Relaxed point defects in Mg4CdS5 (I-4m2)

Each is one defect in a periodic cell, named by the atoms that it adds and removes. Nearby atoms may have rearranged, and its site needn't be the most stable one. Unless it was free, the lattice is the bulk crystal's, which may come from another functional.

One S vacancy (Cd9Mg36S44, charge -2), relaxed in r2SCAN:
89
Lattice="12.1104 0 0 0 12.1104 0 6.0552 6.0552 14.2397" pbc="T T T"
Cd 0.004 8.066 0.013
Cd 8.098 8.067 0.001
Cd 0.55 0.498 0.594
Cd 11.563 3.496 0.702
S 7.984 1.985 1.523
S 4.11 2.053 1.513
S 4.043 6.047 1.531
S 8.082 6.043 1.538
S 12.14 6.054 1.515
S 4.028 10.106 1.524
S 8.067 10.101 1.533
S 12.081 10.086 1.508
Mg 1.945 1.817 2.646
Mg 10.105 2.234 2.727
Mg 6.044 2.021 2.938
Mg 1.995 6.017 2.888
Mg 6.06 6.046 2.898
Mg 10.146 6.052 2.885
Mg 1.965 10.093 2.871
Mg 6.044 10.1 2.893
Mg 10.116 10.131 2.886
S 1.953 3.901 4.193
S 10.144 12.24 4.207
S 6.035 4.046 4.337
S 2.026 8.052 4.303
S 6.054 8.074 4.307
S 10.085 8.101 4.309
S 2.035 12.079 4.337
S 6.061 12.102 4.331
S 10.052 4.092 4.388
Mg 3.955 3.992 5.639
Mg 8.135 12.156 5.643
Mg 12.11 4.021 5.689
Mg 8.045 4.059 5.748
Mg 4.029 8.062 5.698
Mg 8.078 8.088 5.699
Mg 12.113 8.076 5.688
Mg 4.035 12.1 5.719
Mg 12.115 12.133 5.681
S 4.015 6.017 7.069
S 8.065 6.086 7.129
S 12.125 6.053 7.103
S 4.038 10.076 7.112
S 8.093 10.133 7.07
S 12.109 10.104 7.097
S 4.027 14.127 7.109
S 8.072 14.128 7.116
S 12.115 14.128 7.132
Mg 6.033 6.055 8.506
Mg 10.099 6.065 8.519
Mg 14.137 6.055 8.518
Mg 6.069 10.093 8.496
Mg 10.094 10.099 8.507
Mg 14.13 10.088 8.521
Mg 6.047 14.12 8.515
Mg 10.088 14.1 8.525
Mg 14.137 14.15 8.538
S 6.05 8.077 9.872
S 10.094 8.093 9.905
S 14.145 8.065 9.915
S 6.042 12.102 9.894
S 10.044 12.088 9.942
S 14.106 12.118 9.903
S 6.058 16.143 9.888
S 10.135 16.132 9.882
S 14.185 16.169 9.946
Mg 8.053 8.091 11.349
Mg 12.116 8.076 11.319
Mg 12.089 12.101 11.318
Mg 16.137 12.102 11.321
Mg 8.095 16.127 11.281
Mg 12.139 16.158 11.317
Mg 16.179 8.061 11.373
Mg 8.007 11.999 11.401
Mg 16.218 16.252 11.41
S 8.116 6.021 12.589
S 12.163 6.055 12.696
S 12.07 10.096 12.697
S 16.143 10.106 12.656
S 8.077 14.102 12.659
S 12.114 14.13 12.689
S 16.146 14.148 12.667
S 16.387 6.116 12.828
S 7.85 10.026 12.812
Cd 10.058 6.095 14.193
Cd 14.27 6.059 14.172
Cd 9.956 10.09 14.163
Cd 14.162 10.056 14.208
Cd 10.07 14.131 14.233

One S vacancy (Cd9Mg36S44, charge -1, atomic moments summing to 0.4 μB), relaxed in r2SCAN:
89
Lattice="12.1104 0 0 0 12.1104 0 6.0552 6.0552 14.2397" pbc="T T T"
Cd 8.09 8.077 -0.001
Cd 12.114 8.068 0.034
Cd 0.281 0.496 0.447
Cd 11.837 3.504 0.504
S 4.061 2.016 1.505
S 8.039 2.018 1.511
S 4.026 6.037 1.534
S 12.106 6 1.504
S 8.07 6.052 1.537
S 4.041 10.093 1.53
S 8.083 10.108 1.535
S 12.112 10.142 1.498
Mg 1.937 1.87 2.7
Mg 10.143 2.186 2.733
Mg 6.048 2.018 2.907
Mg 1.979 6.011 2.889
Mg 6.048 6.048 2.901
Mg 10.119 6.074 2.894
Mg 1.99 10.076 2.885
Mg 6.06 10.097 2.901
Mg 10.13 10.139 2.888
S 1.954 3.908 4.206
S 10.149 12.241 4.207
S 6.036 4.033 4.314
S 10.084 4.067 4.331
S 2.014 8.044 4.298
S 6.054 8.073 4.304
S 10.098 8.11 4.301
S 2.012 12.095 4.303
S 6.064 12.113 4.312
Mg 3.974 3.992 5.649
Mg 8.126 12.157 5.647
Mg 8.059 4.041 5.711
Mg 12.109 4.015 5.707
Mg 4.029 8.061 5.695
Mg 8.08 8.09 5.694
Mg 12.112 8.076 5.705
Mg 4.033 12.114 5.697
Mg 12.11 12.136 5.699
S 4.018 6.019 7.068
S 12.118 6.048 7.11
S 8.076 6.07 7.1
S 4.032 10.087 7.092
S 8.091 10.132 7.067
S 12.109 10.107 7.107
S 4.029 14.124 7.11
S 8.077 14.133 7.112
S 12.112 14.127 7.155
Mg 6.043 6.05 8.49
Mg 10.089 6.059 8.52
Mg 14.141 6.051 8.519
Mg 6.064 10.097 8.486
Mg 10.084 10.102 8.514
Mg 14.137 10.093 8.521
Mg 6.052 14.125 8.52
Mg 10.074 14.115 8.549
Mg 14.148 14.138 8.554
S 6.052 8.075 9.873
S 10.076 8.086 9.915
S 14.151 8.068 9.919
S 6.045 12.099 9.904
S 14.128 12.105 9.933
S 10.104 16.15 9.92
S 6.062 16.153 9.9
S 10.038 12.09 9.955
S 14.186 16.167 9.953
Mg 12.112 8.076 11.304
Mg 12.09 12.107 11.314
Mg 8.069 16.151 11.33
Mg 12.135 16.153 11.313
Mg 8.045 8.085 11.352
Mg 16.179 8.065 11.361
Mg 8.005 12.02 11.405
Mg 16.161 12.088 11.352
Mg 16.217 16.227 11.404
S 8.065 6.052 12.685
S 12.164 6.058 12.688
S 12.063 10.092 12.691
S 16.175 10.08 12.721
S 8.068 14.109 12.686
S 12.113 14.13 12.693
S 16.156 14.142 12.691
S 16.363 6.113 12.83
S 7.856 10.027 12.833
Cd 10.092 6.053 14.185
Cd 14.239 6.061 14.188
Cd 9.982 10.085 14.181
Cd 14.13 10.093 14.194
Cd 10.079 14.12 14.235

One Mg vacancy (Cd9Mg35S45, charge -2), relaxed in r2SCAN:
89
Lattice="12.1104 0 0 0 12.1104 0 6.0552 6.0552 14.2397" pbc="T T T"
S 4.03 6.053 1.534
S 8.085 6.056 1.534
S 4.031 2.019 1.552
S 8.08 2.023 1.551
S 12.11 2.015 1.556
S 12.111 6.055 1.554
S 4.032 10.085 1.551
S 8.079 10.09 1.551
S 12.11 10.095 1.556
Mg 2.024 2.015 2.932
Mg 6.056 2.014 2.919
Mg 10.086 2.017 2.932
Mg 2.032 6.054 2.908
Mg 6.057 6.053 2.881
Mg 10.082 6.056 2.91
Mg 2.024 10.095 2.931
Mg 6.056 10.097 2.92
Mg 10.086 10.097 2.932
S 2.018 4.041 4.324
S 6.055 4.044 4.312
S 10.095 4.042 4.326
S 2.019 8.068 4.323
S 6.054 8.064 4.31
S 10.095 8.07 4.325
S 2.018 12.11 4.341
S 6.058 12.111 4.336
S 10.098 12.112 4.342
Mg 4.042 4.035 5.721
Mg 8.068 4.036 5.72
Mg 12.112 4.03 5.734
Mg 4.042 8.075 5.721
Mg 8.068 8.075 5.719
Mg 12.112 8.078 5.733
Mg 4.039 12.109 5.751
Mg 8.077 12.109 5.751
Mg 12.113 12.11 5.766
S 4.042 6.055 7.118
S 8.071 6.056 7.117
S 12.111 6.054 7.117
S 4.043 10.075 7.116
S 8.069 10.075 7.115
S 12.111 10.077 7.118
S 4.043 14.144 7.115
S 8.068 14.145 7.114
S 12.11 14.142 7.119
Mg 6.056 6.055 8.529
Mg 10.095 6.054 8.533
Mg 14.127 6.055 8.533
Mg 6.056 10.113 8.532
Mg 6.056 14.109 8.531
Mg 10.097 10.152 8.571
Mg 14.125 10.153 8.571
Mg 10.095 14.067 8.57
Mg 14.125 14.067 8.571
S 6.057 8.074 9.92
S 10.09 8.066 9.909
S 14.133 8.066 9.908
S 6.057 12.111 9.94
S 10.055 12.11 9.893
S 14.169 12.11 9.894
S 6.055 16.147 9.921
S 10.089 16.153 9.909
S 14.133 16.154 9.908
Mg 8.089 8.09 11.316
Mg 12.112 8.136 11.345
Mg 16.134 8.091 11.316
Mg 8.139 12.11 11.281
Mg 16.087 12.112 11.281
Mg 8.088 16.13 11.317
Mg 12.112 16.078 11.345
Mg 16.132 16.13 11.317
S 12.113 10.128 12.643
S 12.111 14.086 12.644
S 8.079 6.055 12.696
S 12.111 6.052 12.672
S 16.145 6.056 12.696
S 8.075 10.088 12.709
S 16.154 10.089 12.709
S 8.072 14.131 12.709
S 16.152 14.132 12.711
Cd 6.057 6.055 14.234
Cd 14.105 6.057 14.237
Cd 6.06 10.096 14.225
Cd 10.192 10.091 14.169
Cd 14.037 10.097 14.166
Cd 6.057 14.125 14.224
Cd 10.189 14.123 14.167
Cd 14.034 14.128 14.168
Cd 10.118 18.162 14.238

One interstitial S atom (Cd9Mg36S46, charge -2), relaxed in r2SCAN:
91
Lattice="12.1104 0 0 0 12.1104 0 6.0552 6.0552 14.2397" pbc="T T T"
Cd 4.031 8.095 0.032
Cd 12.114 8.096 0.03
Cd 4.032 12.065 0.031
Cd 12.114 12.067 0.03
S 8.076 10.094 1.228
S 3.996 2.044 1.473
S 8.072 2.006 1.5
S 12.146 2.045 1.471
S 3.995 6.005 1.472
S 12.147 6.007 1.47
S 8.071 6.053 1.502
S 4.065 10.08 1.593
S 12.079 10.081 1.591
Mg 2.015 2.001 2.918
Mg 6.015 2.048 2.871
Mg 10.128 2.05 2.871
Mg 6.013 5.996 2.87
Mg 10.13 5.996 2.87
Mg 2.015 6.056 2.92
Mg 2.016 10.087 2.949
Mg 6.164 10.082 3.023
Mg 9.983 10.08 3.023
S 2.015 4.027 4.311
S 6.049 4.022 4.298
S 10.093 4.022 4.299
S 5.831 7.838 4.322
S 10.315 7.839 4.321
S 2.016 8.061 4.326
S 8.073 10.068 4.342
S 2.016 12.112 4.329
S 5.842 12.313 4.32
S 10.303 12.315 4.321
Mg 8.072 8.153 5.644
Mg 4.043 4.029 5.705
Mg 8.07 4.019 5.688
Mg 12.098 4.03 5.706
Mg 8.075 11.985 5.651
Mg 3.983 8.022 5.764
Mg 12.161 8.021 5.766
Mg 3.988 12.145 5.759
Mg 12.156 12.146 5.761
S 8.072 6.06 7.07
S 4.024 10.086 7.141
S 12.12 10.086 7.142
S 8.072 14.094 7.072
S 4.003 6.002 7.173
S 12.142 6.002 7.175
S 4.003 14.163 7.17
S 12.143 14.164 7.17
S 8.071 10.087 7.471
Mg 6.074 6.04 8.477
Mg 10.07 6.04 8.475
Mg 14.127 10.088 8.516
Mg 6.073 14.118 8.475
Mg 10.071 14.12 8.474
Mg 14.129 6.016 8.575
Mg 6.018 10.085 8.597
Mg 10.125 10.084 8.596
Mg 14.128 14.158 8.573
S 6.025 8.019 9.921
S 10.12 8.018 9.92
S 14.126 8.07 9.919
S 6.024 12.147 9.929
S 10.121 12.147 9.926
S 14.126 12.105 9.919
S 6.072 16.134 9.888
S 10.071 16.135 9.889
S 14.127 16.142 9.998
Mg 8.073 8.023 11.255
Mg 12.107 8.063 11.3
Mg 16.145 8.065 11.298
Mg 8.073 12.134 11.26
Mg 12.11 12.112 11.305
Mg 16.142 12.112 11.303
Mg 8.071 16.136 11.302
Mg 12.067 16.14 11.318
Mg 16.188 16.141 11.317
S 8.072 10.077 12.572
S 8.073 6.033 12.693
S 12.052 6.065 12.653
S 16.204 6.067 12.651
S 12.118 10.086 12.661
S 16.136 10.086 12.661
S 8.073 14.129 12.693
S 12.056 14.109 12.66
S 16.2 14.109 12.656
Cd 14.13 6.074 14.115
Cd 6.09 10.08 14.146
Cd 10.053 10.079 14.147
Cd 14.129 14.104 14.129
Cd 14.127 10.085 14.236

One interstitial Mg atom (Cd9Mg37S45, charge +2), loosely relaxed in r2SCAN:
91
Lattice="12.1104 0 0 0 12.1104 0 6.0552 6.0552 14.2397" pbc="T T T"
Cd 4.04 0.017 0.004
Cd 0.202 0.183 0.008
Cd 7.877 0.185 0.008
Cd 0.024 4.024 0.001
Cd 4.038 4.032 0.003
Cd 8.051 4.025 0.001
Cd 0.201 7.86 0.001
Cd 7.876 7.858 0
Cd 4.038 8.045 0.006
Mg 10.093 10.078 0.004
S 4.036 2.014 1.547
S 4.036 6.048 1.547
S 4.036 10.087 1.518
S 8.17 10.078 1.463
S 12.015 10.078 1.464
S 8.071 2.052 1.605
S 12.115 2.05 1.603
S 8.069 6 1.605
S 12.114 6 1.604
Mg 2.039 10.083 2.93
Mg 6.034 10.084 2.929
Mg 2.049 2.026 2.968
Mg 6.024 2.027 2.968
Mg 10.093 2.02 2.987
Mg 2.048 6.032 2.969
Mg 6.024 6.032 2.968
Mg 10.091 6.035 2.986
Mg 10.091 10.081 3.134
S 2.007 8.083 4.303
S 6.062 8.084 4.303
S 2.009 12.084 4.301
S 6.062 12.085 4.302
S 2.027 4.029 4.353
S 6.047 4.03 4.352
S 10.093 4.028 4.356
S 10.091 8.043 4.378
S 10.091 12.122 4.377
Mg 8.067 4.031 5.743
Mg 12.118 4.031 5.744
Mg 4.034 8.08 5.713
Mg 4.035 12.087 5.714
Mg 4.037 4.028 5.753
Mg 8.047 8.066 5.755
Mg 12.133 8.065 5.755
Mg 8.048 12.104 5.754
Mg 12.134 12.103 5.754
S 4.037 6.067 7.113
S 8.071 6.052 7.125
S 12.114 6.052 7.124
S 4.037 10.084 7.123
S 8.053 10.085 7.134
S 12.131 10.085 7.133
S 4.037 14.101 7.114
S 8.072 14.12 7.122
S 12.115 14.12 7.122
Mg 6.056 6.072 8.492
Mg 10.093 6.059 8.504
Mg 14.129 6.073 8.493
Mg 6.04 10.085 8.535
Mg 10.093 10.087 8.493
Mg 14.144 10.085 8.533
Mg 6.057 14.099 8.491
Mg 10.094 14.118 8.502
Mg 14.129 14.099 8.492
S 6.037 8.057 9.945
S 10.093 8.078 9.896
S 14.146 8.058 9.945
S 6.037 12.114 9.943
S 10.093 12.098 9.893
S 14.147 12.113 9.944
S 6.076 16.141 9.87
S 10.093 16.143 9.89
S 14.109 16.141 9.87
Mg 16.148 16.135 11.114
Mg 8.089 8.098 11.279
Mg 12.095 8.098 11.28
Mg 16.147 8.082 11.318
Mg 8.09 12.075 11.276
Mg 12.095 12.075 11.277
Mg 16.148 12.076 11.316
Mg 8.085 16.142 11.259
Mg 12.1 16.141 11.26
S 8.117 6.053 12.643
S 12.071 6.052 12.644
S 8.118 14.12 12.642
S 12.068 14.119 12.642
S 8.076 10.087 12.698
S 12.11 10.088 12.699
S 16.147 10.079 12.729
S 16.149 5.948 12.785
S 16.148 14.21 12.783

One interstitial Mg atom (Cd9Mg37S45, charge +1, atomic moments summing to 0.5 μB), relaxed in r2SCAN:
91
Lattice="12.1104 0 0 0 12.1104 0 6.0552 6.0552 14.2397" pbc="T T T"
Cd 4.038 0.012 0.005
Cd 0.19 0.175 0.004
Cd 7.886 0.176 0.005
Cd 0.02 4.025 0.001
Cd 4.037 4.03 0.003
Cd 8.055 4.025 0.002
Cd 0.189 7.871 0.003
Cd 7.884 7.87 0.002
Cd 4.036 8.048 0.006
Mg 10.094 10.081 0.004
S 4.038 10.085 1.533
S 8.174 10.08 1.497
S 12.013 10.079 1.5
S 4.037 2.016 1.556
S 8.067 2.06 1.617
S 12.119 2.06 1.615
S 4.037 6.045 1.557
S 8.067 5.991 1.618
S 12.118 5.99 1.617
Mg 2.031 10.084 2.927
Mg 6.045 10.084 2.927
Mg 2.047 2.028 2.969
Mg 6.027 2.029 2.969
Mg 10.094 2.023 2.983
Mg 2.047 6.029 2.97
Mg 6.027 6.03 2.97
Mg 10.093 6.032 2.984
Mg 10.092 10.082 3.143
S 2.013 8.081 4.312
S 6.058 8.082 4.313
S 2.014 12.087 4.312
S 6.058 12.087 4.312
S 2.033 4.028 4.367
S 6.042 4.029 4.367
S 10.093 4.027 4.37
S 10.091 8.037 4.392
S 10.091 12.128 4.391
Mg 8.067 4.03 5.744
Mg 12.119 4.029 5.745
Mg 4.036 8.079 5.716
Mg 4.036 12.09 5.716
Mg 4.038 4.029 5.763
Mg 8.046 8.063 5.751
Mg 12.136 8.063 5.751
Mg 8.046 12.105 5.751
Mg 12.135 12.105 5.75
S 4.038 6.069 7.12
S 8.071 6.052 7.124
S 12.115 6.051 7.124
S 4.037 10.085 7.123
S 8.052 10.085 7.127
S 12.132 10.084 7.126
S 4.037 14.1 7.121
S 8.071 14.117 7.123
S 12.115 14.117 7.123
Mg 6.059 6.074 8.496
Mg 10.093 6.057 8.503
Mg 14.127 6.075 8.496
Mg 6.042 10.086 8.532
Mg 10.093 10.086 8.484
Mg 14.142 10.086 8.53
Mg 6.06 14.097 8.495
Mg 10.094 14.116 8.502
Mg 14.127 14.097 8.496
S 6.038 8.063 9.935
S 10.092 8.081 9.881
S 14.143 8.063 9.934
S 6.039 12.109 9.934
S 10.093 12.091 9.879
S 14.145 12.108 9.934
S 6.082 16.14 9.856
S 10.092 16.141 9.878
S 14.102 16.141 9.855
Mg 16.147 16.138 11.104
Mg 8.091 8.097 11.277
Mg 12.093 8.097 11.279
Mg 16.146 8.075 11.32
Mg 8.092 12.077 11.275
Mg 12.093 12.077 11.277
Mg 16.147 12.088 11.32
Mg 8.087 16.142 11.263
Mg 12.097 16.141 11.264
S 8.128 6.057 12.63
S 12.058 6.056 12.63
S 8.126 14.115 12.63
S 12.056 14.116 12.63
S 16.147 5.946 12.748
S 8.078 10.087 12.689
S 12.107 10.087 12.691
S 16.148 10.081 12.714
S 16.147 14.217 12.748

One interstitial Cd atom (Cd10Mg36S45, charge +2), relaxed in r2SCAN:
91
Lattice="12.1104 0 0 0 12.1104 0 6.0552 6.0552 14.2397" pbc="T T T"
Cd 4.038 0.022 0.003
Cd 7.876 0.2 0.001
Cd 4.037 4.036 -0.001
Cd 0.2 7.88 0
Cd 4.038 8.05 0.003
S 4.037 2.019 1.544
S 4.036 6.054 1.544
S 4.036 10.091 1.516
S 8.096 10.094 1.527
S 12.089 10.097 1.526
S 8.07 2.064 1.597
S 12.114 2.064 1.595
S 8.069 6.014 1.596
S 12.113 6.016 1.595
Mg 2.047 2.035 2.963
Mg 6.026 2.034 2.964
Mg 10.092 2.033 2.976
Mg 2.046 6.039 2.965
Mg 6.025 6.04 2.964
Mg 10.091 6.044 2.977
Mg 2.085 10.094 2.974
Mg 5.987 10.092 2.973
Mg 10.094 10.094 3.128
S 2.028 4.036 4.349
S 6.047 4.037 4.348
S 10.092 4.039 4.349
S 2.016 8.08 4.316
S 6.054 8.079 4.316
S 2.015 12.107 4.316
S 6.055 12.105 4.316
S 10.091 8.05 4.366
S 10.091 12.138 4.365
Mg 4.038 4.036 5.749
Mg 8.068 4.036 5.738
Mg 12.116 4.037 5.737
Mg 4.035 8.075 5.729
Mg 8.054 8.069 5.746
Mg 12.127 8.069 5.747
Mg 4.035 12.109 5.728
Mg 8.054 12.115 5.745
Mg 12.127 12.116 5.747
S 4.037 6.065 7.121
S 8.074 6.057 7.117
S 12.111 6.057 7.117
S 4.037 10.093 7.117
S 8.064 10.093 7.114
S 12.12 10.093 7.114
S 4.037 14.118 7.122
S 8.074 14.127 7.117
S 12.111 14.128 7.117
Mg 6.062 6.076 8.487
Mg 10.093 6.061 8.5
Mg 14.123 6.076 8.488
Mg 6.054 10.093 8.506
Mg 10.092 10.092 8.488
Mg 14.13 10.094 8.506
Mg 6.062 14.111 8.487
Mg 10.093 14.124 8.499
Mg 14.123 14.112 8.488
S 6.05 8.075 9.919
S 10.092 8.083 9.89
S 14.133 8.075 9.919
S 6.051 12.113 9.918
S 10.092 12.102 9.888
S 14.132 12.113 9.919
S 6.082 16.149 9.867
S 10.093 16.148 9.888
S 14.102 16.149 9.868
Mg 16.148 16.151 11.1
Mg 8.089 8.103 11.273
Mg 12.095 8.103 11.274
Mg 16.147 8.144 11.26
Mg 16.147 12.046 11.26
Mg 8.089 12.082 11.273
Mg 12.094 12.081 11.273
Mg 8.087 16.148 11.259
Mg 12.098 16.147 11.259
S 8.118 6.059 12.64
S 12.069 6.058 12.641
S 8.116 14.126 12.64
S 12.069 14.126 12.64
S 16.148 6.037 12.706
S 8.075 10.093 12.693
S 12.109 10.093 12.693
S 16.148 10.095 12.718
S 16.148 14.152 12.705
Cd 6.253 6.26 14.234
Cd 6.078 10.096 14.232
Cd 14.107 10.093 14.232
Cd 13.932 13.932 14.238
Cd 16.146 16.149 14.233

S in place of one Mg atom (Cd9Mg35S46, charge +2), loosely relaxed in r2SCAN:
90
Lattice="12.1104 0 0 0 12.1104 0 6.0552 6.0552 14.2397" pbc="T T T"
Cd 0.001 0.001 0.001
Cd 12.116 4.023 0.023
Cd 12.114 8.09 0.019
Cd 3.859 4.071 0.104
Cd 8.258 4.065 0.11
Cd 3.828 8.034 0.124
Cd 8.285 8.03 0.131
S 4.059 2.016 1.508
S 8.053 2.01 1.513
S 12.112 2.015 1.542
S 12.113 6.058 1.536
S 4.059 10.096 1.507
S 8.053 10.093 1.511
S 12.111 10.097 1.541
S 8.074 6.046 1.615
S 4.041 6.05 1.609
Mg 2.023 2.016 2.921
Mg 6.054 2.023 2.939
Mg 10.091 2.013 2.923
Mg 2.022 10.099 2.923
Mg 6.055 10.084 2.939
Mg 10.091 10.098 2.926
Mg 1.984 6.054 2.981
Mg 6.055 6.055 3.014
Mg 10.132 6.051 2.983
S 2.019 4.023 4.325
S 6.054 4.021 4.342
S 10.093 4.02 4.326
S 2.018 8.089 4.322
S 6.055 8.088 4.344
S 10.092 8.087 4.322
S 2.028 12.113 4.303
S 6.051 12.108 4.303
S 10.079 12.111 4.305
Mg 4.029 4.034 5.732
Mg 8.081 4.034 5.73
Mg 12.111 4.029 5.722
Mg 4.027 8.076 5.731
Mg 8.082 8.075 5.731
Mg 12.11 8.083 5.72
Mg 4.036 12.111 5.707
Mg 8.067 12.111 5.706
Mg 12.11 12.113 5.688
S 4.031 6.055 7.12
S 8.082 6.055 7.119
S 12.113 6.056 7.117
S 4.032 10.104 7.116
S 8.071 10.102 7.112
S 12.109 10.109 7.114
S 4.032 14.118 7.118
S 8.072 14.118 7.113
S 12.11 14.115 7.117
Mg 6.057 6.057 8.498
Mg 10.095 6.06 8.501
Mg 14.129 6.059 8.502
Mg 6.054 10.085 8.496
Mg 10.087 10.066 8.474
Mg 14.126 10.062 8.477
Mg 6.054 14.135 8.496
Mg 10.088 14.157 8.473
Mg 14.127 14.159 8.478
S 6.056 8.076 9.897
S 10.087 8.088 9.918
S 14.135 8.086 9.92
S 6.051 12.11 9.886
S 9.966 12.113 9.888
S 14.239 12.111 9.911
S 6.055 16.146 9.896
S 10.084 16.137 9.914
S 14.137 16.138 9.917
Mg 12.11 8.047 11.222
Mg 12.109 16.188 11.203
Mg 8.055 8.06 11.291
Mg 16.168 8.057 11.292
Mg 7.994 12.111 11.33
Mg 16.23 12.108 11.341
Mg 8.054 16.17 11.289
Mg 16.168 16.169 11.291
S 12.116 12.1 11.427
S 12.117 13.786 12.648
S 8.062 6.058 12.679
S 12.111 6.051 12.663
S 16.159 6.056 12.681
S 8.067 10.087 12.678
S 16.159 10.082 12.683
S 12.119 10.372 12.672
S 8.067 14.14 12.674
S 16.156 14.139 12.678
Cd 10.071 6.057 14.2
Cd 14.151 6.052 14.202

S in place of one Mg atom (Cd9Mg35S46, charge +4), loosely relaxed in r2SCAN:
90
Lattice="12.1104 0 0 0 12.1104 0 6.0552 6.0552 14.2397" pbc="T T T"
Cd 12.113 4.018 0.019
Cd 12.11 8.092 0.016
Cd 12.109 12.11 0.023
Cd 3.751 4.063 0.196
Cd 8.362 4.052 0.196
Cd 3.726 8.065 0.221
Cd 8.378 8.051 0.216
S 4.068 2.006 1.519
S 8.041 1.997 1.52
S 12.111 2.023 1.539
S 12.111 6.056 1.523
S 4.063 10.122 1.526
S 8.04 10.11 1.522
S 12.108 10.085 1.538
S 8.05 6.048 1.615
S 4.062 6.059 1.613
Mg 2.021 2.017 2.922
Mg 10.09 2.01 2.921
Mg 2.015 10.104 2.926
Mg 10.089 10.097 2.923
Mg 6.054 2.016 2.963
Mg 10.124 6.05 2.985
Mg 1.989 6.056 2.985
Mg 6.052 10.09 2.963
Mg 6.055 6.054 3.069
S 2.038 4.022 4.321
S 10.077 4.015 4.32
S 2.037 8.093 4.318
S 10.074 8.087 4.317
S 2.038 12.116 4.296
S 6.054 12.108 4.336
S 10.068 12.109 4.295
S 6.058 4.001 4.372
S 6.055 8.106 4.373
Mg 12.108 12.111 5.621
Mg 4.033 4.016 5.747
Mg 8.083 4.014 5.747
Mg 12.112 4.061 5.666
Mg 12.11 8.048 5.661
Mg 4.029 8.092 5.746
Mg 8.082 8.09 5.746
Mg 4.027 12.111 5.709
Mg 8.08 12.108 5.709
S 12.11 10.099 7.049
S 4.039 6.055 7.106
S 8.072 6.052 7.104
S 12.111 6.056 7.109
S 12.11 14.119 7.053
S 4.016 10.137 7.174
S 8.095 10.134 7.174
S 4.014 14.084 7.179
S 8.101 14.081 7.18
Mg 10.147 9.907 8.395
Mg 14.074 9.905 8.392
Mg 10.151 14.309 8.403
Mg 14.072 14.309 8.4
Mg 6.056 6.053 8.485
Mg 10.075 6.055 8.457
Mg 14.146 6.054 8.458
Mg 6.056 10.075 8.527
Mg 6.057 14.145 8.528
S 6.056 8.065 9.895
S 10.078 8.054 9.919
S 14.143 8.054 9.919
S 6.058 12.11 9.93
S 6.056 16.153 9.898
S 10.076 16.166 9.921
S 14.145 16.165 9.92
S 10.408 12.097 10.033
S 13.817 12.095 10.03
Mg 12.111 7.935 11.161
Mg 12.11 16.305 11.154
Mg 8.038 8.026 11.29
Mg 16.184 8.021 11.29
S 12.115 12.113 11.279
Mg 8.038 16.198 11.292
Mg 16.184 16.193 11.292
Mg 7.971 12.112 11.428
Mg 16.254 12.107 11.428
S 12.114 10.473 12.432
S 12.114 13.732 12.436
S 8.054 6.057 12.694
S 12.109 6.06 12.694
S 16.165 6.052 12.694
S 8.086 10.069 12.663
S 16.139 10.064 12.664
S 8.087 14.156 12.666
S 16.134 14.15 12.665
Cd 10.05 6.062 14.207
Cd 14.168 6.051 14.208

S in place of one Mg atom (Cd9Mg35S46, charge -2), loosely relaxed in r2SCAN:
90
Lattice="12.1104 0 0 0 12.1104 0 6.0552 6.0552 14.2397" pbc="T T T"
Cd 4.029 0.012 0.029
Cd 4.109 4.049 0.002
Cd 8.026 12.077 0.011
Cd 12.086 12.094 0.023
Cd 0.06 4.005 0.054
S 8.076 6.059 1.502
S 4.013 2.019 1.596
S 8.068 1.966 1.589
S 12.11 1.98 1.611
S 4.01 6.089 1.551
S 12.092 6.061 1.566
S 3.995 10.106 1.585
S 8.044 10.061 1.564
S 12.074 10.073 1.574
Mg 2.007 6.09 2.913
Mg 6.064 6.076 2.854
Mg 10.049 6.083 2.901
Mg 6.028 10.099 2.941
Mg 10.049 10.094 2.947
Mg 2.017 2.003 2.982
Mg 6.042 1.981 2.95
Mg 10.07 1.991 2.962
Mg 1.985 10.107 2.956
S 1.982 4.071 4.316
S 6.079 4.065 4.255
S 10.026 4.059 4.291
S 1.997 8.084 4.345
S 6.053 8.059 4.31
S 10.078 8.076 4.346
S 1.989 12.105 4.392
S 6.016 12.089 4.379
S 10.067 12.094 4.379
Mg 4.068 4.12 5.614
Mg 8.033 4.03 5.734
Mg 12.035 4.109 5.661
Mg 4.042 8.067 5.714
Mg 8.05 8.074 5.738
Mg 12.094 8.126 5.756
Mg 3.996 12.082 5.825
Mg 8.038 12.098 5.782
Mg 12.087 12.122 5.802
S 4.078 14.254 6.984
S 4.03 6.053 7.109
S 8.049 6.05 7.128
S 12.081 6.082 7.109
S 4.041 10.008 7.148
S 8.061 10.064 7.146
S 7.99 14.141 7.133
S 11.979 14.231 7.053
S 12.115 10.107 7.177
Mg 14.052 14.495 8.269
Mg 6.035 6.034 8.54
Mg 10.071 6.079 8.541
Mg 14.11 6.098 8.501
Mg 6.048 10.083 8.567
Mg 10.087 10.172 8.604
Mg 5.971 14.061 8.572
Mg 10.007 14.103 8.576
Mg 14.101 10.134 8.678
S 14.793 12.475 9.183
S 6.062 8.038 9.95
S 14.157 8.012 9.94
S 10.095 8.08 9.932
S 10.029 12.149 9.9
S 6.003 16.123 9.93
S 10.027 16.18 9.916
S 14.058 16.244 9.923
S 6.051 12.06 10.005
S 13.625 11.519 10.711
Mg 8.092 8.084 11.344
Mg 16.004 12.005 11.339
Mg 8.128 12.108 11.311
Mg 8.031 16.134 11.333
Mg 16.082 16.092 11.309
Mg 16.149 8.036 11.357
Mg 12.128 8.109 11.352
Mg 12.032 16.11 11.358
S 16.126 5.995 12.723
S 8.051 6.052 12.723
S 12.074 6.05 12.708
S 8.098 10.082 12.74
S 8.019 14.139 12.727
S 12.034 14.121 12.653
S 16.085 14.086 12.685
S 12.12 10.026 12.763
S 16.222 10.004 12.787
Cd 13.978 14.122 14.146
Cd 14.104 10.036 14.22
Cd 18.095 14.116 14.217
Cd 10.124 14.168 14.191
